Relaxed surfaces of Sn3Mo15Se19 (P21/m)

Miller indices refer to the conventional cell with roughly a = 9.9 Å, b = 19.7 Å, c = 9.9 Å, beta = 119.8°. A slab's termination, or an adsorbate's site, needn't be the most stable one. Unless it was free, the lattice is the bulk crystal's, which may come from another functional.

A (10-1) slab with H added as an adsorbate (HMo30Se38Sn6), relaxed in r2SCAN with the first 37 atoms held:
75
Lattice="9.9612 0 0 0 19.4548 0 0 0 25.7248" pbc="T T F"
Se 3.873 14.591 6.1
Se 0.868 12.449 6.258
Se 0.868 16.733 6.258
Mo 3.132 12.432 7.386
Mo 1.652 14.591 7.436
Mo 3.132 16.75 7.386
Se 5.487 12.308 8.427
Se 5.487 16.874 8.427
Se 2.518 10.31 8.648
Se 2.518 18.872 8.648
Mo 4.123 14.591 8.687
Mo 0.994 12.351 8.83
Mo 0.994 16.832 8.83
Se 8.761 10.781 8.902
Se 8.761 18.401 8.902
Se 9.527 14.591 8.955
Se 5.84 0.984 9.105
Se 5.84 8.743 9.105
Sn 2.27 2.019 9.482
Sn 2.27 7.709 9.482
Sn 6.827 14.591 9.845
Mo 3.341 12.353 9.97
Mo 3.341 16.829 9.97
Mo 8.124 1.03 10.215
Mo 8.124 8.697 10.215
Mo 1.837 14.591 10.172
Mo 6.636 10.847 10.387
Mo 6.636 18.336 10.387
Se 0.524 1.006 11.34
Se 7.352 3.146 11.325
Se 7.352 6.581 11.325
Se 0.524 8.722 11.34
Se 4.147 14.591 11.313
Mo 8.992 10.825 11.539
Se 1.192 12.465 11.539
Se 1.192 16.718 11.539
Mo 8.992 18.357 11.539
Mo 5.911 1.068 11.67
Se 3.763 2.729 11.69
Se 3.773 6.979 11.677
Mo 5.917 8.655 11.67
Se 0.82 4.869 11.915
Se 4.431 10.761 11.918
Se 7.56 12.875 11.902
Se 7.566 16.303 11.9
Se 4.439 18.415 11.904
Mo 8.266 1.137 12.837
Mo 8.272 8.586 12.832
Mo 6.748 10.766 12.977
Mo 6.745 18.405 12.976
Mo 3.133 4.864 13.058
Mo 1.61 7.096 13.243
Mo 1.62 2.619 13.268
Sn 8.091 4.846 13.355
Sn 1.333 11.891 14.118
Sn 1.454 17.472 14.135
Se 6.146 1.048 14.318
Se 5.405 4.853 14.281
Se 6.165 8.658 14.323
Se 8.954 10.628 14.315
Se 8.957 18.553 14.292
Mo 3.975 2.625 14.387
Mo 4.001 7.081 14.388
Se 2.552 9.168 14.392
Mo 0.874 4.869 14.545
Se 2.477 0.568 14.575
Se 9.435 2.609 14.799
Se 9.445 7.117 14.796
Mo 1.84 2.687 15.824
Mo 3.324 4.871 15.792
Mo 1.831 7.013 15.843
H 1.835 9.017 15.829
Se 4.109 2.723 16.958
Se 4.107 7.028 16.957
Se 1.116 4.868 17.133

A (10-1) slab with H added as an adsorbate (HMo30Se38Sn6), relaxed in r2SCAN with the first 37 atoms held:
75
Lattice="9.9612 0 0 0 19.4548 0 0 0 25.7248" pbc="T T F"
Se 3.873 14.591 6.1
Se 0.868 12.449 6.258
Se 0.868 16.733 6.258
Mo 3.132 12.432 7.386
Mo 1.652 14.591 7.436
Mo 3.132 16.75 7.386
Se 5.487 12.308 8.427
Se 5.487 16.874 8.427
Se 2.518 10.31 8.648
Se 2.518 18.872 8.648
Mo 4.123 14.591 8.687
Mo 0.994 12.351 8.83
Mo 0.994 16.832 8.83
Se 8.761 10.781 8.902
Se 8.761 18.401 8.902
Se 9.527 14.591 8.955
Se 5.84 0.984 9.105
Se 5.84 8.743 9.105
Sn 2.27 2.019 9.482
Sn 2.27 7.709 9.482
Sn 6.827 14.591 9.845
Mo 3.341 12.353 9.97
Mo 3.341 16.829 9.97
Mo 8.124 1.03 10.215
Mo 8.124 8.697 10.215
Mo 1.837 14.591 10.172
Mo 6.636 10.847 10.387
Mo 6.636 18.336 10.387
Se 0.524 1.006 11.34
Se 7.352 3.146 11.325
Se 7.352 6.581 11.325
Se 0.524 8.722 11.34
Se 4.147 14.591 11.313
Mo 8.992 10.825 11.539
Se 1.192 12.465 11.539
Se 1.192 16.718 11.539
Mo 8.992 18.357 11.539
Mo 5.907 1.066 11.672
Se 3.754 2.722 11.679
Se 3.772 6.968 11.675
Mo 5.921 8.605 11.665
Se 4.373 10.652 11.77
Se 0.809 4.883 11.911
Se 7.521 12.854 11.895
Se 7.568 16.299 11.902
Se 4.442 18.41 11.905
Mo 8.257 1.135 12.836
Mo 8.281 8.592 12.83
Mo 3.12 4.853 13.047
Mo 6.742 18.398 12.978
Mo 6.722 10.741 13.052
Mo 1.601 2.628 13.251
Mo 1.655 7.122 13.259
Sn 8.104 4.892 13.374
Se 9.024 10.698 14.107
Sn 1.464 17.455 14.14
Sn 3.935 11.711 14.194
Se 6.134 1.03 14.316
Se 5.397 4.826 14.257
Se 6.168 8.593 14.295
Se 8.959 18.551 14.279
Mo 3.955 2.611 14.381
Mo 3.984 7.075 14.405
Mo 0.837 4.88 14.537
H 5.878 11.662 14.47
Se 2.437 0.566 14.56
Se 2.508 9.169 14.592
Se 9.413 2.616 14.789
Se 9.483 7.192 14.806
Mo 1.81 2.689 15.822
Mo 3.31 4.836 15.787
Mo 1.884 7.039 15.847
Se 4.074 2.685 16.954
Se 4.141 6.955 16.973
Se 1.093 4.866 17.118
